Relaxed crystal structures

PbS (Pm-3m), relaxed in r2SCAN+rVV10:
{"group": "Pm-3m", "cell": {"a": 3.616}, "sites": [["Pb", "1a", 0, 0, 0], ["S", "1b", 0.5, 0.5, 0.5]]}

Tl2Pb2S3 (C2/c), relaxed in r2SCAN+rVV10:
{"group": "C2/c", "cell": {"a": 14.043, "b": 7.741, "c": 7.573, "beta": 107.75}, "sites": [["Pb", "8f", 0.1262, 0.6429, 0.0094], ["Tl", "8f", 0.1151, 0.1707, 0.9707], ["S", "4e", 0, 0.1335, 0.25], ["S", "8f", 0.2568, 0.4085, 0.3188]]}

K2Pb2S3 (C2/c), relaxed in r2SCAN+rVV10:
{"group": "C2/c", "cell": {"a": 14.465, "b": 8.234, "c": 7.841, "beta": 109.52}, "sites": [["Pb", "8f", 0.1399, 0.6056, -0.0645], ["K", "8f", 0.1186, 0.115, 0.9895], ["S", "4e", 0, 0.1836, 0.25], ["S", "8f", 0.278, 0.3081, 0.2936]]}

KTlPb2S3 (Cc), relaxed in r2SCAN+rVV10:
{"group": "Cc", "cell": {"a": 14.361, "b": 8.138, "c": 7.601, "beta": 110.25}, "sites": [["Pb", "4a", 0.138, 0.6278, 0.95], ["Pb", "4a", 0.8773, 0.358, -0.0155], ["K", "4a", 0.1303, 0.1524, 0.9466], ["Tl", "4a", 0.8998, 0.8408, -0.0058], ["S", "4a", 0.0102, 0.1495, 0.217], ["S", "4a", 0.2723, 0.392, 0.2769], ["S", "4a", 0.7482, 0.6411, 0.6704]]}

KTlPb2S3 (P-1), relaxed in r2SCAN+rVV10:
{"group": "P-1", "cell": {"a": 8.696, "b": 7.993, "c": 7.712, "alpha": 108.54, "beta": 108.55, "gamma": 57.39}, "sites": [["Pb", "2i", 0.5429, 0.7288, 0.9494], ["Pb", "2i", 0.2569, 0.4454, 0.553], ["K", "2i", 1.0177, 0.2367, 1.0048], ["Tl", "2i", 0.7624, 0.0509, 0.521], ["S", "2i", 0.801, 0.1946, 0.2202], ["S", "2i", 0.9451, 0.6342, 0.3134], ["S", "2i", 0.4328, 0.0427, 0.2264]]}

KTlPb2S3 (C2), relaxed in r2SCAN+rVV10:
{"group": "C2", "cell": {"a": 14.302, "b": 8.093, "c": 7.547, "beta": 108.55}, "sites": [["Pb", "4c", 0.1293, 0.62, 0.7507], ["Pb", "4c", 0.8729, 0.3221, 0.7583], ["K", "4c", 0.125, 0.1288, 0.7265], ["Tl", "4c", 0.8894, 0.8141, 0.78], ["S", "2a", 0, 0.1085, 0], ["S", "2b", 0, 0.8347, 0.5], ["S", "4c", 0.2511, 0.3513, 0.049], ["S", "4c", 0.7401, 0.5728, 0.4371]]}

RbTlPb2S3 (P-1), relaxed in r2SCAN+rVV10:
{"group": "P-1", "cell": {"a": 8.469, "b": 8.026, "c": 7.77, "alpha": 105.49, "beta": 107.89, "gamma": 58.14}, "sites": [["Pb", "2i", 0.4628, 0.7964, 1.0187], ["Pb", "2i", 0.2252, 0.5184, 0.5177], ["Rb", "2i", -0.0766, 0.3074, -0.0431], ["Tl", "2i", 0.7137, 0.0546, 0.5087], ["S", "2i", 0.8583, 0.1352, 0.2518], ["S", "2i", 0.8622, 0.6641, 0.3164], ["S", "2i", 0.3563, 0.164, 0.1822]]}

K2Pb2S3 (I213), relaxed in r2SCAN+rVV10:
{"group": "I2_13", "cell": {"a": 9.417}, "sites": [["Pb", "8a", 0.2788, 0.2788, 0.2788], ["K", "8a", 0.0536, 0.0536, 0.0536], ["S", "12b", 0.3396, 0, 0.25]]}

KTlPb2S3 (C2), relaxed in r2SCAN+rVV10:
{"group": "I2", "cell": {"a": 9.163, "b": 9.256, "c": 9.108, "beta": 92.47}, "sites": [["Pb", "4c", 0.0914, 0.282, 0.3303], ["Pb", "4c", 0.9435, 0.6363, 0.8124], ["K", "4c", 0.8338, 0.0287, 0.1051], ["Tl", "4c", 0.1902, 0.8806, 0.5436], ["S", "4c", 0.1592, -0.0731, 0.2327], ["S", "4c", 0.7254, 0.1849, 0.4205], ["S", "2a", 0, 0.3367, 0], ["S", "2b", 0, 0.5113, 0.5]]}

KTlPb2S3 (C2/m), relaxed in r2SCAN+rVV10:
{"group": "C2/m", "cell": {"a": 6.894, "b": 12.039, "c": 10.516, "beta": 90.3}, "sites": [["K", "4g", 0, 0.3403, 0], ["S", "4i", 0.3224, 0, 0.2124], ["S", "8j", 0.3363, 0.3265, 0.2059], ["Tl", "4i", 0.6723, 0, 0.3643], ["Pb", "8j", 0.6643, 0.3324, 0.3421]]}

KTlPb2S3 (Pm), relaxed in r2SCAN+rVV10:
{"group": "Pm", "cell": {"a": 7.014, "b": 4.095, "c": 15.043, "beta": 108.89}, "sites": [["Tl", "1b", 0.235, 0.5, 0.962], ["Tl", "1a", 0.2418, 0, 0.7438], ["Pb", "1a", 0.7646, 0, 0.0074], ["Pb", "1a", 0.2455, 0, 0.2244], ["Pb", "1b", 0.7599, 0.5, 0.2262], ["Pb", "1b", 0.7781, 0.5, 0.7297], ["K", "1b", 0.2659, 0.5, 0.4896], ["K", "1a", 0.7527, 0, 0.4831], ["S", "1a", 0.4792, 0, 0.0914], ["S", "1b", 0.5826, 0.5, 0.8989], ["S", "1a", 0.9954, 0, 0.3396], ["S", "1b", 0.4847, 0.5, 0.3216], ["S", "1b", 0.0121, 0.5, 0.618], ["S", "1a", 0.5323, 0, 0.64]]}

KTlPb2S3 (Pm), relaxed in r2SCAN:
{"group": "Pm", "cell": {"a": 7.156, "b": 4.123, "c": 15.314, "beta": 108.83}, "sites": [["Tl", "1b", 0.235, 0.5, 0.962], ["Tl", "1a", 0.2363, 0, 0.741], ["Pb", "1a", 0.7496, 0, 0.0163], ["Pb", "1a", 0.2365, 0, 0.2297], ["Pb", "1b", 0.7389, 0.5, 0.2301], ["Pb", "1b", 0.7562, 0.5, 0.7232], ["K", "1b", 0.2438, 0.5, 0.4888], ["K", "1a", 0.7439, 0, 0.4844], ["S", "1a", 0.4606, 0, 0.0941], ["S", "1b", 0.5872, 0.5, 0.9069], ["S", "1a", 0.9768, 0, 0.3378], ["S", "1b", 0.4698, 0.5, 0.3253], ["S", "1b", -0.0024, 0.5, 0.6197], ["S", "1a", 0.5176, 0, 0.6335]]}

KTlPb2S3 (P21/m), relaxed in r2SCAN+rVV10:
{"group": "P2_1/m", "cell": {"a": 6.868, "b": 4.164, "c": 15.124, "beta": 110.54}, "sites": [["Pb", "2e", 0.2534, 0.75, 0.0067], ["Tl", "2e", 0.2029, 0.25, 0.23], ["Pb", "2e", 0.7715, 0.75, 0.2623], ["K", "2e", 0.2806, 0.75, 0.5079], ["S", "2e", 0.4997, 0.25, 0.0985], ["S", "2e", 0.9942, 0.25, 0.3689], ["S", "2e", 0.4672, 0.75, 0.3338]]}

K2Pb2S3 (P21/m), relaxed in PBEsol:
{"group": "P2_1/m", "cell": {"a": 7.972, "b": 4.185, "c": 14.194, "beta": 100.91}, "sites": [["Pb", "2e", 0.4043, 0.75, 1.0965], ["Pb", "2e", 0.283, 0.25, 0.2678], ["K", "2e", 0.8364, 0.75, 0.2565], ["K", "2e", 0.2615, 0.75, 0.511], ["S", "2e", 0.6268, 0.25, 0.1039], ["S", "2e", 0.0643, 0.25, 0.3756], ["S", "2e", 0.4892, 0.75, 0.3372]]}

PbS (Fm-3m), relaxed in r2SCANh:
{"group": "Fm-3m", "cell": {"a": 5.969}, "sites": [["Pb", "4a", 0, 0, 0], ["S", "4b", 0.5, 0.5, 0.5]]}

PbS (Cmcm), relaxed in r2SCANh:
{"group": "Cmcm", "cell": {"a": 4.161, "b": 12.021, "c": 4.263}, "sites": [["Pb", "4c", 0, 0.1305, 0.25], ["S", "4c", 0, 0.3524, 0.25]]}

PbS (Pm-3m), relaxed in r2SCANh:
{"group": "Pm-3m", "cell": {"a": 3.634}, "sites": [["Pb", "1a", 0, 0, 0], ["S", "1b", 0.5, 0.5, 0.5]]}

KTlPb2S3 (P21/m), relaxed in r2SCAN+rVV10:
{"group": "P2_1/m", "cell": {"a": 7.059, "b": 4.12, "c": 14.764, "beta": 110.37}, "sites": [["Tl", "2e", 0.2279, 0.75, 0.9795], ["Pb", "2e", 0.2365, 0.25, 0.235], ["Pb", "2e", 0.7471, 0.75, 0.2398], ["K", "2e", 0.2532, 0.75, 0.4997], ["S", "2e", 0.453, 0.25, 0.1032], ["S", "2e", 0.9766, 0.25, 0.3562], ["S", "2e", 0.4765, 0.75, 0.3382]]}

KTlPb2S3 (C2/m), relaxed in r2SCAN+rVV10:
{"group": "C2/m", "cell": {"a": 27.83, "b": 4.116, "c": 7.09, "beta": 96.53}, "sites": [["K", "2a", 0, 0, 0], ["K", "2d", 0, 0.5, 0.5], ["Tl", "4i", 0.7393, 0, 0.2387], ["Pb", "4i", 0.3678, 0, 0.1213], ["Pb", "4i", 0.8695, 0, 0.6264], ["S", "4i", 0.3013, 0, 0.3999], ["S", "4i", 0.4278, 0, 0.7967], ["S", "4i", 0.9193, 0, 0.3093]]}

PbSnS2 (Pmn21), relaxed in r2SCAN+rVV10:
{"group": "Pmn2_1", "cell": {"a": 4.066, "b": 11.491, "c": 4.344}, "sites": [["Pb", "2a", 0, 0.8711, 0.115], ["S", "2a", 0, 0.1068, 0.0523], ["Sn", "2a", 0, 0.3733, 0.3713], ["S", "2a", 0, 0.5977, 0.4831]]}

PbSnS2 (P21/m), relaxed in r2SCAN+rVV10:
{"group": "P2_1/m", "cell": {"a": 11.518, "b": 4.075, "c": 8.627, "beta": 89.83}, "sites": [["Pb", "2e", 0.1258, 0.25, 0.0552], ["Pb", "2e", 0.6115, 0.25, 0.1928], ["Sn", "2e", 0.1179, 0.25, 0.5635], ["Sn", "2e", 0.6315, 0.25, 0.6878], ["S", "2e", 0.359, 0.25, 0.0212], ["S", "2e", 0.8534, 0.25, 0.2373], ["S", "2e", 0.3433, 0.25, 0.5122], ["S", "2e", 0.8506, 0.25, 0.73]]}
